Relaxed structures: Hf3Si on amorphous HfSiO4

The learned potential PET-MAD made the oxide and the electrode by melting and quenching. DFT then relaxed the atoms toward forces of 0.1 eV/Å.

A periodic stack of oxide and electrode (Hf64O76Si34), relaxed in r2SCAN:
174
Lattice="10.5 0 0 0 10.5 0 0 0 26.9155" pbc="T T T"
Si 10.493 1.853 0.105
O 6.867 2.544 0.252
O 1.429 1.172 0.44
O 2.368 9.133 0.611
O 7.604 7.421 0.696
O 5.616 9.349 0.742
Hf 5.557 1.06 0.959
Hf 9.733 8.269 0.988
O 3.889 6.871 1.272
O 9.591 1.853 1.434
O 5.809 5.151 1.402
O 10.424 6.498 1.359
Si 6.855 8.62 1.513
O 8.148 9.614 1.509
O 3.71 0.667 1.874
O 5.014 2.709 1.891
O 3.12 4.389 1.983
O 8.538 4.779 2.048
Si 4.285 5.523 2.048
Hf 6.955 3.53 2.084
O 0.042 9.715 2.216
O 7.039 1.235 2.39
Hf 2.075 10 2.462
Si 9.591 5.881 2.621
Hf 3.263 2.548 2.74
Hf 8.896 0.622 2.803
O 6.456 8.233 3.024
O 8.87 7.352 3.056
O 4.447 5.854 3.615
O 1.92 1.089 3.816
O 2.53 8.733 3.836
O 6.397 3.574 3.948
O 10.473 5.461 3.861
Si 7.542 7.531 4.048
O 7.173 6.009 4.356
O 8.975 1.349 4.606
O 3.751 2.52 4.621
Si 6.565 4.691 5.067
Si 4.094 6.098 5.176
Si 2.873 1.287 5.263
O 7.799 8.388 5.353
Si 3.185 8.867 5.351
O 3.766 10.407 5.36
O 4.318 7.69 5.481
O 2.598 5.655 5.566
O 0.108 3.576 5.75
Hf 0.637 5.496 5.736
O 5.256 5.187 5.917
O 7.657 4.074 6.096
Hf 9.118 2.541 6.239
O 10.365 7.366 6.272
O 2.17 1.61 6.648
O 2.163 8.71 6.561
Hf 8.577 7.718 7.129
O 10.035 1.649 7.877
Hf 1.021 8.028 8.032
Hf 7.5 4.915 8.063
Si 10.099 5.526 8.317
Hf 1.701 1.85 8.631
Si 6.804 2.404 8.797
Hf 9.432 10.497 9.116
Hf 9.446 3.177 9.369
Hf 5.11 0.483 9.48
Hf 5.772 6.953 9.758
Hf 4.387 3.475 9.935
Hf 1.658 5.042 9.874
Si 2.945 7.463 10.039
Hf 9.007 7.136 10.101
Si 7.149 9.204 10.513
Hf 1.421 9.748 10.542
Si 3.035 1.295 11.057
Hf 7.489 1.37 11.19
Hf 6.776 4.385 11.152
Hf 10.498 1.744 11.628
Hf 4.45 9.138 11.675
Hf 9.586 4.797 12.111
Hf 4.104 5.919 12.058
Hf 1.032 7.205 12.249
Hf 9.441 9.517 12.378
Hf 2.296 3.615 12.492
Hf 7.198 7.076 12.451
Hf 4.991 1.952 12.846
Si 6.766 9.88 12.906
Hf 1.927 0.036 13.432
Si 3.166 8.126 13.793
Hf 8.048 1.336 14.165
Si 4.301 4.233 14.3
Hf 7.054 4.468 14.339
Hf 0.023 3.133 14.368
Si 0.286 8.487 14.76
Hf 4.926 10.111 14.843
Hf 2.228 5.837 14.904
Hf 8.001 8.501 15.033
Hf 5.046 6.834 15.149
Hf 9.64 5.878 15.334
Hf 2.942 1.991 15.486
Si 5.896 1.999 15.737
Hf 10.414 0.529 15.892
Hf 2.515 9.11 16.351
Hf 8.604 3.098 16.734
Hf 0.977 3.936 17.009
Hf 4.872 4.304 16.978
Hf 7.445 0.05 17.051
Si 5.233 8.756 17.139
Si 1.07 6.611 17.227
Hf 7.064 6.623 17.253
Hf 9.664 8.46 17.509
Si 1.78 0.719 17.895
Si 6.469 2.464 18.042
Hf 3.578 6.757 18.024
Hf 4.514 0.719 18.105
Si 3.04 2.936 18.322
Si 9.542 0.765 18.505
O 8.63 6.927 18.505
Hf 9.798 5.332 18.94
Hf 0.749 2.49 19.64
Hf 7.139 0.65 20.005
O 2.952 6.42 20.266
O 5.059 0.608 20.425
O 5.899 7.226 20.589
Hf 4.858 5.597 20.659
O 6.041 4.069 20.809
O 0.276 6.26 20.812
O 7.369 9.462 20.919
O 8.448 7.098 21.032
O 0.091 8.855 21.12
Si 7.097 7.959 21.333
Si 1.838 5.972 21.364
O 7.517 1.976 21.531
Si 9.912 7.474 21.531
O 1.925 4.397 21.645
O 2.86 10.224 21.625
Si 4.119 0.739 21.749
O 0.931 1.803 21.706
O 3.613 2.247 22.035
Si 6.832 3.428 22.027
Hf 9.436 2.589 22.088
Hf 1 10.25 22.172
O 8.234 4.166 22.4
O 4.519 5.813 22.618
O 1.77 6.819 22.75
O 6.998 7.938 22.974
O 9.747 0.588 23.084
Hf 2.156 3.032 23.094
O 4.824 0.337 23.218
O 9.679 7.555 23.198
O 5.935 3.16 23.322
O 10.479 3.34 23.79
Si 8.236 7.939 23.993
O 1.222 9.366 24
Si 9.037 0.383 24.516
O 2.564 1.274 24.483
O 2.893 4.232 24.452
Hf 4.189 5.659 24.495
Hf 0.997 7.267 24.541
Si 4.092 0.638 24.626
O 7.89 1.446 24.642
O 8.485 9.379 24.7
Si 9.925 4.165 25.129
O 0.095 5.623 25.1
O 8.091 6.842 25.109
Hf 6.624 2.846 25.162
O 2.845 7.075 25.349
O 8.288 4.227 25.45
O 5.618 4.609 25.519
O 3.668 9.792 25.458
O 5.079 1.414 25.701
O 10.107 0.712 25.786
O 5.44 7.064 25.755
Hf 1.614 10.168 25.894
O 0.258 8.51 26.193
O 0.048 3.306 26.378
Hf 6.952 5.882 26.364
Hf 4.018 8.117 26.724

A periodic stack of oxide and electrode (Hf64O76Si34), relaxed in r2SCAN:
174
Lattice="10.5 0 0 0 10.5 0 0 0 26.1861" pbc="T T T"
O 8.692 0.606 0.171
O 5.036 0.47 0.346
O 1.153 3.892 0.414
O 3.586 4.949 0.354
O 1.54 7.224 0.369
O 2.345 10.198 0.45
O 7.099 8.319 0.789
O 3.311 2.314 0.919
Hf 5.316 9.021 0.924
Si 2.631 3.839 1.009
Hf 0.968 9.04 1.188
Hf 8.301 6.917 1.415
Si 9.206 1.058 1.627
O 9.431 2.652 1.624
O 5.819 3.434 1.895
O 9.385 5.12 1.857
Hf 4.955 1.738 2.11
O 0.021 0.259 2.155
O 6.768 5.907 2.219
O 3.994 8.142 2.2
O 9.814 7.936 2.472
O 2.654 4.065 2.615
O 5.801 10.306 2.615
O 8.114 0.737 2.781
Si 6.31 4.565 2.984
O 1.825 9.343 3.218
Hf 9.479 3.818 3.37
Si 3.203 8.495 3.529
Si 7.126 10.171 3.517
O 7.638 8.619 3.559
O 7.567 3.871 3.732
O 0.901 2.458 3.816
Si 1.818 3.84 3.956
Si 9.182 8.212 3.962
O 4.888 1.875 4.059
O 5.165 4.869 4.129
O 0.693 4.992 4.162
Hf 0.715 0.441 4.26
O 2.765 7.225 4.443
O 4.11 9.445 4.497
O 9.769 9.531 4.708
O 9.172 6.91 4.894
O 7.052 0.142 5.066
O 2.874 3.8 5.15
Si 4.304 4.516 5.449
O 9.444 3.906 5.5
O 2.088 0.041 5.75
Hf 5.768 1.568 5.862
Si 3.56 9.808 5.967
Hf 10.191 5.674 6.073
Si 2.835 7.035 6.062
O 3.914 5.853 6.299
O 5.061 3.484 6.456
O 1.317 6.831 6.612
Hf 8.782 10.355 6.613
O 4.506 0.339 6.712
O 3.405 8.399 6.768
Hf 9.659 2.688 7.105
Hf 1.099 0.461 7.622
Si 7.345 1.772 7.964
Hf 10.447 8.08 8.271
Hf 4.904 3.321 8.631
Si 9.95 4.96 8.807
Si 7.906 8.839 8.777
Hf 1.583 3.207 9.071
Hf 9.522 0.994 9.533
Hf 5.095 7.699 9.727
Hf 3.279 0.814 9.758
Si 3.486 5.339 9.828
Hf 6.348 0.195 9.949
Hf 7.699 3.472 9.903
Hf 8.22 6.505 10.074
Si 1.178 9.327 10.219
Si 5.851 5.282 10.717
Hf 1.063 6.486 10.718
Hf 5.25 2.599 11.515
Hf 9.015 9.213 11.453
Hf 10.049 3.919 11.588
Hf 3.757 9.258 11.797
Hf 0.999 0.902 11.938
Hf 2.434 3.645 11.919
Hf 8.225 1.613 12.154
Hf 3.723 6.369 12.457
Si 9.298 6.663 12.509
Hf 6.453 7.485 12.512
Si 6.311 10.279 12.644
Hf 7.364 4.479 12.895
Hf 0.968 8.33 13.078
Hf 3.608 1.172 13.469
Hf 1.204 5.4 13.87
Si 9.914 0.359 13.993
Hf 4.211 4.021 14.377
Hf 8.148 8.968 14.684
Hf 4.992 9.328 14.719
Hf 6.415 1.532 14.828
Hf 1.452 2.514 14.854
Hf 9.088 2.932 14.93
Hf 1.715 10.053 15.116
Hf 8.976 5.896 15.195
Si 6.741 4.173 15.475
Hf 2.979 7.021 15.496
Si 0.344 7.743 15.717
Hf 6.105 6.818 15.806
Hf 3.78 1.022 16.41
Si 2.703 4.427 16.65
Hf 9.776 0.551 16.841
Si 7.668 2.205 17.229
Hf 6.694 10.062 17.232
Si 4.417 8.585 17.253
Hf 8.721 7.868 17.496
Hf 5.1 3.332 17.599
Hf 0.612 5.877 17.678
Hf 7.592 4.943 17.821
Hf 1.759 8.679 17.83
Hf 3.724 6.269 18.471
Si 6.267 7.313 18.567
O 0.204 1.175 18.983
O 10.405 3.946 19.617
O 1.142 9.436 19.596
O 4.779 2.966 19.794
O 9.764 6.379 19.806
Si 0.533 2.5 19.947
O 7.842 4.543 19.909
O 2.136 2.58 20.096
Si 0.256 0.127 20.38
Hf 5.792 4.73 20.376
Si 9.309 4.929 20.395
O 4.052 5.792 20.607
Si 3.619 2.285 20.732
Hf 0.536 7.744 20.692
O 9.53 9.531 20.699
O 3.808 0.712 21.045
O 10.227 1.694 21.18
O 2.38 8.241 21.485
O 1.28 0.116 21.726
O 1.228 5.918 21.816
O 9.405 4.827 21.995
O 3.719 3.103 22.133
O 6.879 0.021 22.224
Hf 3.164 6.566 22.234
O 6.4 4.454 22.26
Hf 8.454 9.248 22.36
Hf 3.172 9.905 22.382
O 7.222 7.688 22.462
O 1.005 3.39 22.572
Si 0.366 4.839 22.729
O 10.034 7.956 22.819
O 4.565 8.091 22.802
Hf 0.704 1.53 23.244
Si 6.023 7.813 23.549
O 9.379 0.174 23.634
Si 6.233 0.199 23.684
Si 3.553 3.496 23.694
O 3.317 5.127 23.741
O 4.618 0.392 23.758
O 2.093 0.105 23.955
O 2.086 7.346 23.993
Hf 6.427 4.502 24.188
O 0.186 5.263 24.28
O 2.464 2.508 24.408
O 5.924 6.431 24.402
O 6.497 9.195 24.37
O 7.152 1.321 24.452
O 4.927 3.243 24.516
O 9.892 2.297 24.727
Hf 0.157 7.432 24.702
Si 8.735 1.133 24.829
O 7.959 4.033 25.278
Hf 3.34 0.897 25.473
Hf 3.147 6.623 25.563
O 4.312 8.145 25.678
O 10.289 9.005 25.813
O 9.225 6.423 25.892
Hf 9.75 4.341 26.107

A periodic stack of oxide and electrode (Hf64O76Si34), relaxed in r2SCAN:
174
Lattice="10.5 0 0 0 10.5 0 0 0 25.7835" pbc="T T T"
O 4.031 5.695 0.115
Hf 0.009 6.357 0.433
O 1.599 7.617 0.42
O 5.867 9.93 0.376
Hf 1.071 3.058 0.55
Si 2.372 8.981 0.8
O 8.359 9.582 1.078
O 9.778 2.43 1.16
O 6.038 7.372 1.333
O 3.804 8.617 1.547
Si 5.413 8.881 1.526
O 9.332 7.126 1.746
O 0.492 4.829 1.833
Hf 4.836 5.901 1.806
O 1.42 9.841 1.773
O 2.426 2.486 1.859
O 7.45 2.903 1.925
O 4.781 3.63 2.312
Hf 8.444 8.587 2.793
Si 3.655 2.455 2.856
Si 6.313 3.463 2.905
O 4.552 1.138 2.994
O 6.051 9.271 2.964
O 6.544 5.083 3.132
Hf 9.026 1.865 3.177
O 3.544 6.281 3.223
Si 0.84 10.068 3.252
O 0.275 1.07 3.381
Si 0.141 5.104 3.382
O 7.94 0.298 3.546
O 10.159 9.056 3.624
O 9.071 4.991 3.732
O 0.938 6.452 3.862
O 7.678 7.248 4.123
Hf 5.964 0.384 4.216
O 6.438 2.569 4.227
O 0.778 3.839 4.184
O 2.115 9.963 4.235
Si 7.682 5.685 4.265
O 3.246 2.95 4.361
Si 2.477 6.491 4.377
O 9.027 2.323 5.147
Si 2.046 3.665 5.17
O 4.557 9.874 5.332
O 2.763 7.768 5.373
O 2.522 5.241 5.484
Si 2.997 9.45 5.451
O 7.272 4.962 5.663
O 6.389 0.936 6.271
Hf 7.352 2.812 6.291
O 1.597 2.862 6.492
Hf 10.261 1.677 6.684
O 2.648 10.334 6.781
Hf 2.006 6.616 7.336
Hf 4.656 0.57 7.43
Si 7.347 8.246 7.451
Hf 7.017 5.612 7.731
Hf 9.95 8.4 8.228
Hf 7.658 0.264 8.42
Si 4.397 5.439 8.362
O 3.68 2.034 8.605
Hf 2.028 3.452 8.631
Hf 4.893 8.148 8.577
Hf 2.098 9.341 8.554
Hf 8.833 3.022 8.744
Hf 5.435 3.037 9.501
Hf 10.162 5.682 9.486
Hf 0.006 0.755 9.706
Hf 2.506 6.365 10.053
Hf 7.89 7.644 10.136
Si 7.562 4.861 10.177
Hf 2.876 1.139 10.534
Hf 5.701 10.217 10.725
Hf 5.396 6.422 10.912
Si 3.314 8.749 10.946
Si 8.51 9.987 11.203
Hf 0.544 3.266 11.317
Hf 0.434 8.452 11.291
Hf 7.978 2.12 11.431
Hf 3.425 4.311 11.899
Si 6.243 4.106 12.05
Si 0.851 5.831 12.089
Hf 8.694 5.207 12.537
Hf 4.951 1.947 12.593
Si 5.467 8.333 12.826
Hf 10.188 0.657 12.986
Hf 2.957 7.216 13.199
Si 2.076 2.167 13.297
Hf 3.329 10.214 13.385
Hf 8.074 7.904 13.502
Hf 7.024 0.026 13.558
Si 0.906 9.067 13.956
Hf 5.719 5.738 14.057
Hf 1.938 4.773 14.363
Hf 0.06 6.663 14.56
Hf 7.009 2.895 14.663
Hf 10.032 3.146 14.703
Si 5.148 0.861 15.136
Hf 4.813 8.685 15.326
Si 8.83 0.855 15.499
Hf 3.633 2.933 15.538
Hf 1.155 0.868 15.653
Hf 8.404 5.321 15.773
Si 3.836 6.093 15.857
Hf 9.51 8.87 16.053
Si 6.956 7.416 16.197
Hf 2.073 8.135 16.207
Hf 6.734 10.187 17.094
Si 5.747 2.228 17.201
Hf 0.546 4.733 17.157
Hf 3.644 0.357 17.3
Hf 8.504 2.884 17.301
Hf 5.929 4.866 17.297
Hf 4.598 7.992 18.051
O 2.5 7.472 18.219
O 6.495 8.815 18.755
O 0.281 8.477 19.136
O 0.743 5.71 19.154
Si 1.327 7.263 19.274
Hf 8.254 5.245 19.407
O 6.228 5.205 19.46
O 2.989 0.639 19.606
O 8.677 9.803 19.646
Si 4.467 10.258 19.892
O 8.223 7.171 19.973
O 4.12 8.565 20.001
Si 7.559 8.643 19.951
O 1.594 2.89 20.15
O 0.485 0.428 20.237
Si 10.168 9.54 20.22
Si 1.795 1.327 20.492
O 3.45 5.047 20.582
O 1.852 7.228 20.826
Hf 1.565 4.733 20.925
O 5.495 2.789 21.053
O 8.437 4.075 21.106
Hf 5.236 4.76 21.196
O 6.901 9.07 21.405
Hf 5.979 1.063 21.619
O 7.934 1.405 21.666
O 10.108 8.825 21.665
O 4.246 10.225 21.682
O 5.254 6.716 21.937
Hf 3.661 7.92 21.868
Si 8.705 2.742 22.027
O 0.042 5.701 22.044
O 10.307 2.491 22.13
O 2.088 1.283 22.197
Hf 0.733 7.592 22.719
O 1.919 3.826 22.781
O 2.154 9.062 22.835
Si 1.156 2.407 23.023
Hf 6.573 7.999 23.049
O 2.583 6.516 23.086
O 7.5 6.269 23.183
O 4.792 4.218 23.264
O 8.376 3.32 23.537
Hf 9.09 5.317 23.474
O 5.008 1.454 23.553
O 4.72 8.713 23.577
Hf 3.482 10.381 23.622
Si 4.925 2.932 24.327
Hf 3.039 5.001 24.321
O 10.105 6.986 24.272
O 7.543 9.071 24.351
O 0.892 2.062 24.555
O 3.458 3.032 25.014
O 7.845 1.047 25.21
O 6.15 3.254 25.319
O 1.312 4.785 25.292
O 2.756 9.979 25.375
O 9.097 4.821 25.458
Hf 8.098 2.931 25.648
Si 7.45 10.048 25.632

A periodic stack of oxide and electrode (Hf64O76Si34), relaxed in r2SCAN:
174
Lattice="10.5 0 0 0 10.5 0 0 0 26.2342" pbc="T T T"
O 8.827 2.462 -0.001
Hf 3.109 5.638 0.052
O 4.977 6.148 0.104
Si 10.33 2.019 0.329
O 9.116 6.659 0.289
O 3.024 0.201 0.438
O 10.417 0.401 0.45
Hf 4.271 2.043 0.38
O 6.191 2.354 0.582
Si 7.625 2.961 0.971
O 7.632 4.537 1.047
O 1.197 5.133 0.956
O 6.561 7.905 1.138
Hf 0.294 6.897 1.165
O 9.394 8.792 1.398
O 1.328 9.011 1.675
O 0.287 2.591 1.798
Si 2.829 9.777 1.797
Si 10.425 9.959 1.773
O 4.026 8.745 1.9
Hf 7.874 6.255 1.991
Hf 2.127 3.698 2.119
O 3.497 2.32 2.15
O 3.336 5.447 2.206
O 8.047 2.222 2.454
O 6.54 10.436 2.536
O 9.815 6.198 2.828
O 10.247 0.267 3.134
O 2.629 0.106 3.165
Hf 5.598 8.687 3.175
Si 6.964 1.248 3.319
O 7.077 5.186 3.486
O 7.51 7.781 3.498
Hf 9.968 2.344 3.707
O 1.006 3.836 3.836
Si 3.517 5.951 3.78
O 5.808 2.189 3.86
O 4.661 7.048 3.91
O 1.985 6.373 4.244
O 4.753 9.871 4.54
Si 3.347 0.119 4.643
O 7.988 0.916 4.59
O 3.875 4.55 4.553
O 9.1 3.985 4.653
Hf 0.265 5.522 4.766
Si 7.721 4.87 4.906
Si 8.287 7.886 4.925
O 9.828 8.361 4.869
O 0.506 1.626 5.238
O 3.433 1.636 5.233
Hf 5.008 3.189 5.364
O 8.469 6.296 5.452
Hf 0.211 10.076 5.548
O 2.276 9.791 5.594
O 7.327 9.019 5.651
O 6.687 4.15 5.884
Si 7.605 0.108 6.027
Hf 1.908 2.758 6.369
O 0.815 4.529 6.44
O 9.1 0.073 6.669
O 6.551 1.007 6.832
O 3.928 3.281 7.134
Hf 2.064 9.368 7.717
Si 1.214 1.633 8.62
Hf 3.83 1.628 8.648
Hf 0.772 4.537 8.632
Si 6.094 6.583 8.605
Hf 4.002 4.867 8.71
Si 2.168 6.84 8.698
Hf 9.742 10.175 8.66
Hf 6.95 1.299 8.89
Hf 7.805 4.667 9.424
Hf 4.257 8.226 9.56
Hf 7.316 8.701 9.955
Hf 9.668 2.216 10.305
Hf 10.414 7.53 10.255
Si 5.295 3.17 10.471
Hf 1.97 10.201 10.515
Hf 2.369 2.915 11.079
Hf 4.83 0.548 11.221
Hf 5.442 5.841 11.318
Hf 10.292 4.71 11.469
Hf 2.399 6.129 11.467
Si 8.108 6.396 11.521
Hf 7.473 0.887 11.889
Hf 9.783 9.932 11.854
Hf 7.5 3.712 12.2
Hf 4.209 8.439 12.56
Si 1.389 8.493 12.594
Hf 7.188 8.565 12.983
Hf 2.729 0.272 13.314
Hf 10.345 2.044 13.3
Hf 4.695 3.252 13.348
Hf 9.915 6.954 13.559
Si 4.092 5.907 13.728
Hf 1.615 4.567 14.122
Si 9.379 4.345 14.202
Hf 6.932 5.787 14.187
Si 8.4 0.316 14.302
Hf 5.701 0.39 14.425
Hf 2.152 7.377 14.943
Hf 0.364 9.963 14.977
Hf 2.305 2.001 15.141
Hf 7.4 2.842 15.31
Hf 5.19 7.954 15.351
Hf 8.161 8.45 15.808
Si 4.805 2.349 16.163
Hf 4.37 5.059 16.234
Hf 9.551 5.844 16.432
Hf 10.292 3.042 16.531
Hf 3.249 9.976 16.497
Si 1.697 5.261 16.77
Hf 8.64 0.554 16.994
Si 6.827 6.203 16.977
Si 6.045 10.004 16.972
Si 1.019 0.781 17.418
Si 3.211 7.353 17.412
Hf 0.524 8.357 17.463
Hf 2.747 2.901 17.839
Hf 7.866 4.086 18.298
Hf 5.449 8.016 18.424
Hf 0.289 4.849 19.037
O 10.173 8.64 19.497
O 5.973 1.34 19.605
O 3.91 3.036 19.551
O 8.119 10.258 19.77
Si 0.95 7.514 19.922
O 6.597 3.837 20.05
Si 5.383 2.739 20.151
Si 6.673 0.139 20.416
O 5.606 9.339 20.442
Si 9.197 9.318 20.618
O 1.111 3.878 20.74
O 0.182 6.271 20.711
O 1.808 8.435 20.953
O 2.281 1.209 21.165
O 8.361 8.152 21.351
Hf 2.838 3.112 21.478
O 3.484 5.041 21.626
O 10.122 10.179 21.614
O 4.313 7.472 21.68
O 5.102 2.805 21.757
O 6.899 0.582 21.939
Si 5.006 8.894 21.956
Hf 1.561 10.114 21.974
Hf 6.94 4.053 22.205
Hf 10.345 4.767 22.163
Si 4.246 6.078 22.513
O 3.955 9.938 22.625
O 8.43 5.405 22.732
O 5.831 5.699 22.801
Hf 7.75 7.347 23.046
O 6.231 8.737 22.962
O 0.026 2.987 23.143
O 0.772 6.11 23.371
O 2.588 3.083 23.464
O 7.113 2.792 23.681
O 1.951 8.665 23.708
Hf 6.538 0.943 23.848
O 1.644 0.693 23.879
Si 1.26 2.32 23.948
O 3.354 6.341 23.949
Si 1.822 7.088 24.042
O 9.132 8.227 24.143
Hf 3.339 9.994 24.627
O 4.694 1.018 24.762
O 6.885 7.416 25.016
O 7.534 10.396 25.174
O 4.546 8.629 25.431
O 0.926 2.537 25.536
O 1.69 7.097 25.7
Hf 8.298 8.693 25.811
Si 5.617 7.566 26.025
O 3.308 3.685 26.202

A periodic stack of oxide and electrode (Hf64O76Si34), relaxed in r2SCAN:
174
Lattice="10.5 0 0 0 10.5 0 0 0 26.9954" pbc="T T T"
O 0.795 5.416 0.133
Hf 2.709 6.103 0.13
Hf 7.347 5.502 0.265
O 9.323 7.326 0.336
O 5.907 4.195 0.449
O 0.572 9.697 0.611
O 9.366 2.38 0.671
Si 4.592 3.346 0.813
O 3.522 7.932 0.756
O 3.316 4.301 1.383
O 8.364 10.194 1.523
O 6.487 6.801 1.657
Hf 6.913 8.75 1.809
O 4.86 2.301 1.986
Hf 10.413 6.12 1.975
O 8.552 5.286 2.052
O 5.16 9.497 2.115
O 2.103 6.253 2.189
Si 0.899 9.521 2.173
Si 3.788 8.625 2.253
Hf 9.057 1.523 2.374
O 0.197 8.115 2.602
O 2.465 9.524 2.551
Si 2.348 4.728 2.727
O 0.801 4.258 2.822
O 7.284 2.022 2.87
O 0.057 0.113 3.074
Si 5.856 2.659 3.239
O 5.962 4.283 3.327
O 7.935 8.055 3.449
Hf 7.109 5.844 3.53
O 4.102 7.62 3.493
O 9.813 2.431 4.066
O 3.114 4.519 4.107
O 10.218 6.226 4.071
O 2.06 1.713 4.369
O 5.233 1.962 4.527
Hf 9.718 8.134 4.514
Hf 10.102 4.26 4.912
O 8.2 4.858 4.93
Hf 0.388 0.884 5.067
O 6.289 6.669 5.253
Hf 4.563 7.582 5.415
O 0.702 9.251 5.434
O 4.031 9.788 5.432
Hf 3.62 1.491 5.482
Si 2.907 4.658 5.745
O 1.298 4.813 6.084
O 3.57 6.08 6.13
O 9.025 7.394 6.198
O 3.501 3.304 6.398
O 1.699 0.636 6.69
Hf 7.752 5.868 6.8
Si 8.781 0.566 6.952
Si 4.052 9.723 7.081
O 5.202 8.576 7.268
Si 1.166 9.509 7.256
O 2.701 8.894 7.437
O 4.33 0.772 7.46
Hf 8.641 3.105 7.904
Hf 9.263 8.557 7.899
Hf 0.426 4.915 8.127
Hf 0.71 1.6 8.289
Si 6.314 4.362 8.448
Hf 4.545 2.335 8.915
Hf 6.429 8.397 8.942
Hf 8.209 0.592 9.652
Si 2.177 3.514 9.7
Si 0.153 7.156 9.783
Hf 8.209 5.891 9.93
Hf 0.413 9.882 10.321
Hf 5.059 5.837 10.364
Si 8.601 8.575 10.498
Hf 10.181 2.708 10.703
Hf 6.983 3.157 10.82
Hf 2.685 0.886 10.88
Si 3.752 8.523 10.921
Hf 5.576 0.638 11.406
Hf 1.454 5.622 11.448
Hf 3.853 3.605 11.903
Hf 6.416 8.049 11.885
Si 9.295 4.568 12.364
Hf 9.571 7.174 12.54
Si 0.62 0.952 12.662
Hf 8.808 9.928 12.938
Hf 1.61 8.908 12.997
Si 4.296 9.459 13.015
Hf 6.727 5.25 13.109
Hf 3.948 6.666 13.078
Si 5.865 2.642 13.379
Hf 8.618 2.23 13.485
Hf 1.143 3.464 13.695
Hf 3.369 1.342 13.891
Hf 6.041 0.239 14.739
Hf 7.119 7.991 14.744
Hf 1.507 6.398 14.903
Si 9.901 8.429 14.941
Hf 4.013 4.224 15.03
Hf 9.181 5.325 15.14
Hf 0.863 0.525 15.273
Hf 3.692 8.693 15.505
Si 9.796 2.662 15.929
Hf 6.993 3.086 15.894
Hf 8.548 0.06 16.191
Hf 6.56 5.847 16.523
Hf 1.779 3.703 16.821
Hf 3.505 0.854 17.01
Hf 1.117 8.708 17.125
Hf 3.395 6.36 17.306
Hf 5.999 8.937 17.415
Si 6.227 1.129 17.494
Hf 8.775 7.5 17.548
Si 0.554 6.011 17.578
Hf 0.564 1.315 18.027
Hf 8.884 4.379 18.008
Hf 4.835 3.755 18.058
Si 3.454 8.918 18.272
O 8.174 7.744 19.517
Hf 6.55 6.152 19.607
O 4.971 4.885 19.898
O 7.969 4.616 19.974
O 1.106 1.488 20.139
O 9.719 9.858 20.238
Si 8.857 8.576 20.746
O 2.501 3.735 20.846
Hf 3.246 5.518 20.927
Si 2.216 2.204 21.113
O 8.922 2.462 21.216
O 3.527 1.324 21.313
Hf 10.07 0.913 21.382
Si 8.581 4.036 21.388
O 1.552 6.409 21.399
O 6.223 7.072 21.402
O 9.925 4.875 21.645
O 7.668 9.233 21.636
O 9.689 7.542 21.662
Si 0.115 6.281 22.097
Si 6.452 8.378 22.314
O 5.15 9.34 22.321
O 1.293 2.005 22.525
O 7.53 4.195 22.616
Hf 4.753 0.682 22.678
O 6.259 1.883 22.703
O 3.972 5.723 22.761
O 10.033 10.378 23.008
Si 6.672 3.191 23.569
O 2.738 3.739 23.747
O 0.182 6.215 23.719
O 6.908 8.201 23.882
Si 1.474 2.799 23.987
O 5.358 3.946 24.116
Si 3.969 4.78 24.069
O 0.025 3.363 24.337
Si 0.016 9.927 24.449
O 4.054 0.855 24.491
O 1.61 9.751 24.552
O 7.545 2.67 24.84
O 9.836 8.52 25.036
O 1.818 1.911 25.298
O 4.741 8.512 25.301
Si 6.293 8.064 25.376
O 9.728 0.458 25.518
O 3.663 5.422 25.528
Hf 10.328 6.5 25.609
Hf 9.244 2.845 25.742
Si 3.285 1.419 25.808
O 6.534 6.545 25.834
O 1.704 7.394 25.946
Hf 2.942 9.024 25.867
O 8.915 4.862 26.057
O 4.048 2.66 26.472
O 7.112 8.932 26.575
O 3.146 0.209 26.847
Hf 9.223 9.413 26.827
